Relaxed surfaces of Cs35Au36 (P-6m2)

Miller indices refer to the conventional cell with roughly a = 17.7 Å, c = 10.7 Å. A slab's termination, or an adsorbate's site, needn't be the most stable one. Unless it was free, the lattice is the bulk crystal's, which may come from another functional.

A (10-10) slab (36 Au and 35 Cs atoms), relaxed in r2SCAN with the first 24 atoms held:
71
Lattice="10.7653 0 0 0 17.6543 0 0 0 30.0967" pbc="T T F"
Cs 2.717 0 13.421
Cs 8.048 0 13.421
Cs 2.716 5.894 13.377
Cs 8.049 5.894 13.377
Cs 2.716 11.761 13.377
Cs 8.049 11.761 13.377
Au 1.348 2.94 15.083
Au 9.417 2.94 15.083
Au 4.04 2.962 15.07
Au 6.725 2.962 15.07
Au 1.346 8.827 15.118
Au 4.034 8.827 15.113
Au 6.731 8.827 15.113
Au 9.419 8.827 15.118
Au 1.348 14.715 15.083
Au 4.04 14.692 15.07
Au 6.725 14.692 15.07
Au 9.417 14.715 15.083
Cs 0 5.852 16.743
Cs 0 11.802 16.743
Cs 0 0 16.78
Cs 5.383 0 16.78
Cs 5.383 5.94 16.814
Cs 5.383 11.714 16.814
Cs 2.685 2.938 8.223
Cs 8.081 2.938 8.223
Cs 2.685 8.827 8.214
Cs 8.08 8.827 8.214
Cs 2.685 14.717 8.223
Cs 8.081 14.717 8.223
Au 1.344 0 9.99
Au 4.039 0 9.982
Au 6.727 0 9.982
Au 9.421 0 9.99
Au 1.344 5.886 9.973
Au 4.039 5.889 9.966
Au 6.727 5.889 9.966
Au 9.421 5.886 9.973
Au 1.344 11.768 9.973
Au 4.039 11.766 9.966
Au 6.727 11.766 9.966
Au 9.421 11.768 9.973
Cs 0 2.94 11.692
Cs 5.383 2.943 11.671
Cs 0 8.827 11.698
Cs 5.383 8.827 11.681
Cs 0 14.714 11.692
Cs 5.383 14.712 11.671
Cs 2.707 2.897 18.452
Cs 8.058 2.897 18.452
Cs 2.707 14.757 18.452
Cs 8.058 14.757 18.452
Cs 2.403 8.827 18.694
Cs 8.363 8.827 18.694
Au 1.343 5.701 20.123
Au 9.422 5.701 20.123
Au 1.343 11.953 20.123
Au 9.422 11.953 20.123
Au 1.348 0 20.183
Au 4.036 0 20.189
Au 6.73 0 20.189
Au 9.417 0 20.183
Au 4.032 5.82 20.183
Au 6.734 5.82 20.183
Au 4.032 11.834 20.183
Au 6.734 11.834 20.183
Cs 5.383 8.827 21.817
Cs 0 2.876 21.956
Cs 5.383 2.891 21.95
Cs 0 14.778 21.956
Cs 5.383 14.763 21.95

A (10-10) slab (36 Au and 35 Cs atoms), relaxed in r2SCAN with the first 23 atoms held:
71
Lattice="10.7653 0 0 0 17.6543 0 0 0 30.0224" pbc="T T F"
Cs 2.717 2.908 13.272
Cs 8.048 2.908 13.272
Cs 2.717 14.746 13.272
Cs 8.048 14.746 13.272
Cs 2.444 8.827 13.483
Cs 8.321 8.827 13.483
Au 1.34 5.752 14.914
Au 9.425 5.752 14.914
Au 1.34 11.902 14.914
Au 9.425 11.902 14.914
Au 1.348 0 14.987
Au 4.04 0 15.013
Au 6.725 0 15.013
Au 9.417 0 14.987
Au 4.033 5.867 14.98
Au 6.732 5.867 14.98
Au 4.033 11.788 14.98
Au 6.732 11.788 14.98
Cs 0 2.894 16.679
Cs 5.383 3 16.72
Cs 5.383 8.827 16.689
Cs 5.383 14.654 16.72
Cs 0 14.76 16.679
Cs 2.696 0 8.102
Cs 8.07 0 8.102
Cs 2.714 5.923 8.156
Cs 8.052 5.923 8.156
Cs 2.714 11.732 8.156
Cs 8.052 11.732 8.156
Au 1.345 2.928 9.845
Au 9.42 2.928 9.845
Au 1.345 14.726 9.845
Au 9.42 14.726 9.845
Au 4.04 2.954 9.866
Au 6.725 2.954 9.866
Au 4.04 14.701 9.866
Au 6.725 14.701 9.866
Au 1.344 8.827 9.967
Au 4.035 8.827 9.971
Au 6.73 8.827 9.971
Au 9.422 8.827 9.967
Cs 0 0 11.572
Cs 5.383 0 11.577
Cs 0 5.829 11.553
Cs 5.383 5.929 11.637
Cs 5.383 11.725 11.637
Cs 0 11.825 11.553
Cs 2.403 6.108 18.3
Cs 8.362 6.108 18.3
Cs 2.403 11.546 18.3
Cs 8.362 11.546 18.3
Cs 2.72 0 18.394
Cs 8.045 0 18.394
Au 1.347 2.997 20.06
Au 4.032 2.969 20.06
Au 6.733 2.969 20.06
Au 9.418 2.997 20.06
Au 1.347 14.657 20.06
Au 4.032 14.686 20.06
Au 6.733 14.686 20.06
Au 9.418 14.657 20.06
Au 4.029 8.827 20.174
Au 6.737 8.827 20.174
Au 1.344 8.827 20.401
Au 9.422 8.827 20.401
Cs 5.383 5.861 21.739
Cs 5.383 11.793 21.739
Cs 0 0 21.809
Cs 5.383 0 21.842
Cs 0 5.813 21.979
Cs 0 11.841 21.979

A (21-30) slab (72 Au and 70 Cs atoms), relaxed in r2SCAN with the first 51 atoms held:
142
Lattice="10.7653 0 0 0 46.7089 0 0 0 27.3508" pbc="T T F"
Cs 2.444 18.78 11.905
Cs 8.321 18.78 11.905
Cs 2.716 3.346 12.048
Cs 8.049 3.346 12.048
Cs 2.444 34.413 12.231
Cs 8.321 34.413 12.231
Au 1.34 31.039 12.577
Au 9.425 31.039 12.577
Au 1.348 -0.003 12.693
Au 4.04 0.022 12.688
Au 6.725 0.022 12.688
Au 9.417 -0.003 12.693
Au 4.033 15.563 12.712
Au 6.732 15.563 12.712
Au 4.033 31.126 12.677
Au 6.732 31.126 12.677
Au 1.34 15.52 12.837
Au 9.425 15.52 12.837
Cs 5.383 12.257 13.274
Cs 0 27.76 13.309
Cs 0 43.373 13.334
Cs 5.383 43.373 13.334
Cs 0 12.203 13.374
Cs 5.383 27.847 13.382
Cs 2.716 8.89 13.969
Cs 8.049 8.89 13.969
Cs 2.716 24.463 13.986
Cs 8.049 24.463 13.986
Cs 2.717 40.075 13.969
Cs 8.048 40.075 13.969
Au 4.034 5.55 14.649
Au 6.731 5.55 14.649
Au 1.346 21.106 14.591
Au 4.034 21.109 14.595
Au 6.731 21.109 14.595
Au 9.419 21.106 14.591
Au 4.033 36.72 14.615
Au 6.732 36.72 14.615
Au 1.34 36.85 14.59
Au 9.425 36.85 14.59
Au 1.346 5.549 14.653
Au 9.419 5.549 14.653
Cs 0 2.205 15.215
Cs 5.383 17.813 15.198
Cs 5.383 2.265 15.311
Cs 0 17.793 15.31
Cs 5.383 33.363 15.261
Cs 2.444 30.215 15.867
Cs 8.321 30.215 15.867
Cs 2.717 45.571 15.873
Cs 8.048 45.571 15.873
Cs 2.685 23.535 8.135
Cs 8.08 23.535 8.135
Cs 2.693 7.967 8.165
Cs 8.072 7.967 8.165
Cs 2.711 38.989 8.187
Cs 8.054 38.989 8.187
Au 1.34 20.369 8.933
Au 9.425 20.369 8.933
Au 1.347 4.738 9.03
Au 4.035 4.739 9.023
Au 6.73 4.739 9.023
Au 9.418 4.738 9.03
Au 4.031 20.317 8.968
Au 6.735 20.317 8.968
Au 1.346 35.774 9.105
Au 4.031 35.783 9.132
Au 6.734 35.783 9.132
Au 9.419 35.774 9.105
Cs 0 32.513 9.242
Cs 0 1.479 9.3
Cs 5.383 1.479 9.263
Cs 5.383 17.087 9.304
Cs 5.383 32.577 9.483
Cs 2.701 28.708 10.012
Cs 8.064 28.708 10.012
Cs 2.695 44.332 10.045
Cs 8.07 44.332 10.045
Cs 2.54 13.344 10.071
Cs 8.225 13.344 10.071
Au 1.343 10.068 10.776
Au 4.039 10.078 10.755
Au 6.726 10.078 10.755
Au 9.423 10.068 10.776
Au 1.343 25.557 10.79
Au 4.043 25.554 10.819
Au 6.723 25.554 10.819
Au 9.422 25.557 10.79
Au 4.042 41.139 10.772
Au 6.724 41.139 10.772
Au 1.343 41.161 10.762
Au 9.422 41.161 10.762
Cs 0 6.796 11.549
Cs 5.383 6.806 11.533
Cs 0 22.339 11.502
Cs 5.383 22.277 11.522
Cs 0 37.957 11.507
Cs 5.383 37.876 11.564
Cs 2.715 14.355 15.846
Cs 8.05 14.355 15.846
Au 1.351 11.111 16.544
Au 4.035 11.118 16.511
Au 6.73 11.118 16.511
Au 9.415 11.111 16.544
Au 1.349 26.789 16.506
Au 4.029 26.806 16.511
Au 6.736 26.806 16.511
Au 9.416 26.789 16.506
Au 1.351 42.326 16.538
Au 4.035 42.275 16.548
Au 6.73 42.275 16.548
Au 9.414 42.326 16.538
Cs 0 23.57 17.228
Cs 0 7.949 17.278
Cs 5.383 7.957 17.292
Cs 5.383 23.604 17.259
Cs 5.383 39.027 17.288
Cs 0 39.179 17.284
Cs 2.292 35.045 17.568
Cs 8.473 35.045 17.568
Cs 2.666 4.162 18.041
Cs 8.1 4.162 18.041
Cs 2.713 19.718 17.978
Cs 8.052 19.718 17.978
Au 1.343 0.928 18.341
Au 9.422 0.928 18.341
Au 1.345 16.455 18.339
Au 4.04 16.468 18.307
Au 6.725 16.468 18.307
Au 9.42 16.455 18.339
Au 4.039 0.92 18.374
Au 6.726 0.92 18.374
Au 4.032 32.045 18.439
Au 6.733 32.045 18.439
Au 1.34 31.899 18.643
Au 9.425 31.899 18.643
Cs 5.383 28.845 19.136
Cs 0 13.215 19.174
Cs 5.383 13.22 19.154
Cs 0 44.406 19.186
Cs 5.383 44.369 19.185
Cs 0 28.647 19.293

A (11-20) slab (72 Au and 70 Cs atoms), relaxed in r2SCAN with the first 47 atoms held:
142
Lattice="10.7653 0 0 0 30.5781 0 0 0 31.2579" pbc="T T F"
Au 1.34 28.803 13.942
Au 9.425 28.803 13.942
Cs 5.383 15.32 14.017
Au 1.346 18.668 14.043
Au 4.034 18.671 14.047
Au 6.731 18.671 14.047
Au 9.419 18.668 14.043
Cs 0 25.445 14.042
Cs 5.383 5.031 14.077
Cs 0 5.143 14.059
Au 1.348 8.495 14.077
Au 4.04 8.483 14.055
Au 6.725 8.483 14.055
Au 9.417 8.495 14.077
Cs 2.717 11.872 14.109
Cs 8.048 11.872 14.109
Cs 0 15.279 14.123
Cs 2.716 22.079 14.084
Cs 8.049 22.079 14.084
Cs 5.383 25.516 14.13
Au 4.033 28.869 14.057
Au 6.732 28.869 14.057
Cs 2.444 1.603 14.241
Cs 8.321 1.603 14.241
Cs 5.383 0 17.017
Au 4.033 3.418 17.017
Au 6.732 3.418 17.017
Au 1.34 3.551 17.017
Au 9.425 3.551 17.017
Cs 2.717 6.834 17.017
Cs 8.048 6.834 17.017
Cs 0 10.193 17.017
Cs 5.383 10.193 17.017
Au 1.348 13.587 17.017
Au 4.04 13.613 17.017
Au 6.725 13.613 17.017
Au 9.417 13.587 17.017
Cs 2.716 16.998 17.017
Cs 8.049 16.998 17.017
Cs 0 20.385 17.017
Cs 5.383 20.385 17.017
Au 1.346 23.82 17.017
Au 4.034 23.815 17.017
Au 6.731 23.815 17.017
Au 9.419 23.82 17.017
Cs 2.444 27.372 17.017
Cs 8.321 27.372 17.017
Cs 2.713 1.539 8.018
Cs 8.053 1.539 8.018
Cs 0 5.41 8.022
Cs 5.383 5.475 7.964
Cs 5.383 15.58 8.04
Cs 2.685 21.915 7.974
Cs 8.08 21.915 7.974
Cs 0 25.743 7.977
Cs 5.383 25.762 7.99
Cs 2.508 11.894 8.111
Cs 8.257 11.894 8.111
Au 1.347 8.615 8.439
Au 9.419 8.615 8.439
Au 4.035 8.666 8.432
Au 6.731 8.666 8.432
Au 4.031 18.747 8.429
Au 6.734 18.747 8.429
Au 1.336 18.761 8.378
Au 9.429 18.761 8.378
Au 1.348 28.918 8.43
Au 9.418 28.918 8.43
Au 4.039 28.943 8.48
Au 6.726 28.943 8.48
Au 4.036 3.451 10.924
Au 6.729 3.451 10.924
Au 1.347 23.786 10.917
Au 4.039 23.779 10.937
Au 6.727 23.779 10.937
Au 9.419 23.786 10.917
Au 1.346 3.428 10.963
Au 9.419 3.428 10.963
Au 4.034 13.615 10.999
Au 6.731 13.615 10.999
Cs 2.458 16.875 11.069
Cs 8.307 16.875 11.069
Cs 0 0.077 11.166
Cs 2.723 6.779 11.185
Cs 8.042 6.779 11.185
Cs 5.383 10.313 11.224
Au 1.344 13.499 11.152
Au 9.421 13.499 11.152
Cs 5.383 20.422 11.211
Cs 0 20.467 11.177
Cs 2.715 27.106 11.173
Cs 8.05 27.106 11.173
Cs 5.383 0.143 11.286
Cs 0 10.204 11.284
Cs 2.38 1.433 19.653
Cs 8.385 1.433 19.653
Cs 5.383 5.121 19.802
Cs 5.383 25.535 19.848
Cs 0 5.215 19.853
Cs 2.692 11.82 19.872
Cs 8.073 11.82 19.872
Cs 0 15.339 19.867
Cs 5.383 15.339 19.881
Cs 2.697 22.004 19.855
Cs 8.068 22.004 19.855
Cs 0 25.452 19.946
Au 1.346 18.669 20.148
Au 9.419 18.669 20.148
Au 1.347 8.508 20.177
Au 4.038 8.48 20.165
Au 6.728 8.48 20.165
Au 9.419 8.508 20.177
Au 4.037 18.671 20.154
Au 6.728 18.671 20.154
Au 4.029 28.797 20.214
Au 6.736 28.797 20.214
Au 1.344 28.711 20.453
Au 9.421 28.711 20.453
Au 4.032 3.271 22.423
Au 6.734 3.271 22.423
Au 1.345 3.282 22.472
Au 9.42 3.282 22.472
Au 1.345 13.57 22.63
Au 4.037 13.566 22.635
Au 6.728 13.566 22.635
Au 9.42 13.57 22.63
Au 4.039 23.712 22.623
Au 6.727 23.712 22.623
Au 1.347 23.683 22.67
Au 9.418 23.683 22.67
Cs 5.383 0.151 22.976
Cs 2.718 6.445 23.052
Cs 8.048 6.445 23.052
Cs 0 10.387 23.12
Cs 5.383 10.381 23.098
Cs 2.694 16.739 23.094
Cs 8.071 16.739 23.094
Cs 0 20.52 23.104
Cs 5.383 20.555 23.108
Cs 2.699 26.838 23.248
Cs 8.067 26.838 23.248
Cs 0 0.173 23.262

A (10-11) slab (72 Au and 70 Cs atoms), relaxed in r2SCAN with the first 74 atoms held:
142
Lattice="17.6543 0 0 8.8271 18.6988 0 0 0 33.8812" pbc="T T F"
Au 17.654 5.725 12.507
Au 5.857 5.755 12.487
Au 11.797 5.755 12.487
Cs 8.827 16.563 13.11
Cs 14.679 16.593 13.089
Cs 20.63 16.593 13.089
Au 2.94 0.028 13.235
Au 14.715 0.028 13.235
Au 17.654 18.697 13.253
Cs 5.894 2.21 13.372
Cs 11.761 2.21 13.372
Cs 17.654 2.174 13.398
Au 14.579 13.075 13.926
Au 20.729 13.075 13.926
Au 8.827 13.011 13.962
Cs 2.94 5.183 14.539
Cs 14.714 5.183 14.539
Cs 8.827 5.13 14.577
Au 5.857 7.308 14.692
Au 11.797 7.308 14.692
Au 17.654 7.279 14.715
Cs 8.827 9.435 14.807
Cs 14.878 9.678 14.968
Cs 20.431 9.678 14.968
Au 8.827 1.549 15.449
Au 2.962 1.588 15.428
Au 14.692 1.588 15.428
Cs 5.933 12.404 16.038
Cs 11.721 12.404 16.038
Au 14.579 14.619 16.118
Au 20.729 14.619 16.118
Au 8.827 14.563 16.166
Cs 17.654 16.424 16.197
Cs 11.736 16.754 16.298
Cs 23.573 16.754 16.298
Au 5.853 8.858 16.889
Au 11.801 8.858 16.889
Au 17.654 8.721 16.992
Cs 5.94 0.934 17.531
Cs 11.714 0.934 17.531
Cs 17.654 0.963 17.511
Au 2.962 3.134 17.624
Au 14.692 3.134 17.624
Au 8.827 3.102 17.654
Cs 5.894 5.28 17.732
Cs 11.761 5.28 17.732
Cs 17.654 5.243 17.757
Au 8.827 16.092 18.382
Au 14.694 16.115 18.357
Au 20.615 16.115 18.357
Cs 8.827 8.229 18.978
Cs 14.696 8.19 19.005
Cs 20.612 8.19 19.005
Cs 14.878 12.492 18.965
Cs 20.431 12.492 18.965
Au 5.853 10.407 19.09
Au 11.801 10.407 19.09
Au 17.654 10.264 19.184
Cs 8.827 12.562 19.249
Au 2.94 4.673 19.833
Au 14.715 4.673 19.833
Au 8.827 4.646 19.855
Cs 17.654 15.494 20.445
Cs 11.827 15.469 20.463
Cs 23.482 15.469 20.463
Au 8.827 17.638 20.578
Au 14.694 17.669 20.565
Au 20.615 17.669 20.565
Cs 2.908 1.124 20.657
Cs 14.746 1.124 20.657
Cs 8.827 1.109 21.002
Au 17.654 11.922 21.309
Au 5.857 11.953 21.29
Au 11.797 11.953 21.29
Au 17.654 2.277 8.406
Cs 8.827 12.935 8.363
Cs 14.754 12.862 8.404
Cs 20.554 12.862 8.404
Cs 8.827 17.432 8.582
Cs 14.766 17.265 8.71
Cs 20.543 17.265 8.71
Au 11.798 15.349 8.912
Au 23.511 15.349 8.912
Au 17.654 15.183 9.093
Au 8.827 9.69 9.739
Au 14.714 9.651 9.744
Au 20.594 9.651 9.744
Cs 2.957 6.117 9.868
Cs 14.697 6.117 9.868
Cs 8.827 6.168 10.002
Cs 2.994 1.915 10.089
Cs 8.827 1.896 10.108
Cs 14.66 1.915 10.089
Au 5.93 4.032 10.35
Au 11.724 4.032 10.35
Au 17.654 4.107 10.407
Au 11.778 17.183 11
Au 23.53 17.183 11
Au 17.654 17.115 11.064
Cs 17.654 9.216 11.533
Cs 5.861 9.25 11.581
Cs 11.793 9.25 11.581
Au 8.827 11.47 11.796
Au 14.68 11.479 11.788
Au 20.629 11.479 11.788
Cs 11.73 13.644 11.904
Cs 23.578 13.644 11.904
Cs 17.654 13.565 12.301
Cs 5.844 4.111 21.827
Cs 11.81 4.111 21.827
Cs 17.654 4.076 21.858
Au 2.943 6.22 22.007
Au 8.827 6.158 22.041
Au 14.712 6.22 22.007
Cs 17.654 8.43 22.304
Cs 5.937 8.496 22.308
Cs 11.718 8.496 22.308
Au 5.73 0.604 22.711
Au 11.924 0.604 22.711
Au 17.654 0.54 22.771
Au 11.778 13.542 23.413
Au 23.53 13.542 23.413
Au 17.654 13.686 23.427
Cs 8.827 15.771 23.715
Cs 14.724 11.62 23.791
Cs 20.584 11.62 23.791
Au 14.689 8.047 24.039
Au 20.62 8.047 24.039
Cs 14.982 16.091 24.02
Cs 20.326 16.091 24.02
Cs 8.827 11.515 24.086
Au 8.827 7.844 24.177
Au 5.665 2.401 24.798
Au 11.99 2.401 24.798
Au 17.654 2.398 24.848
Cs 2.864 0.288 25.242
Cs 14.791 0.288 25.242
Cs 8.827 4.277 25.309
Au 11.885 15.445 25.334
Au 23.423 15.445 25.334
Cs 2.912 4.811 25.44
Cs 14.743 4.811 25.44
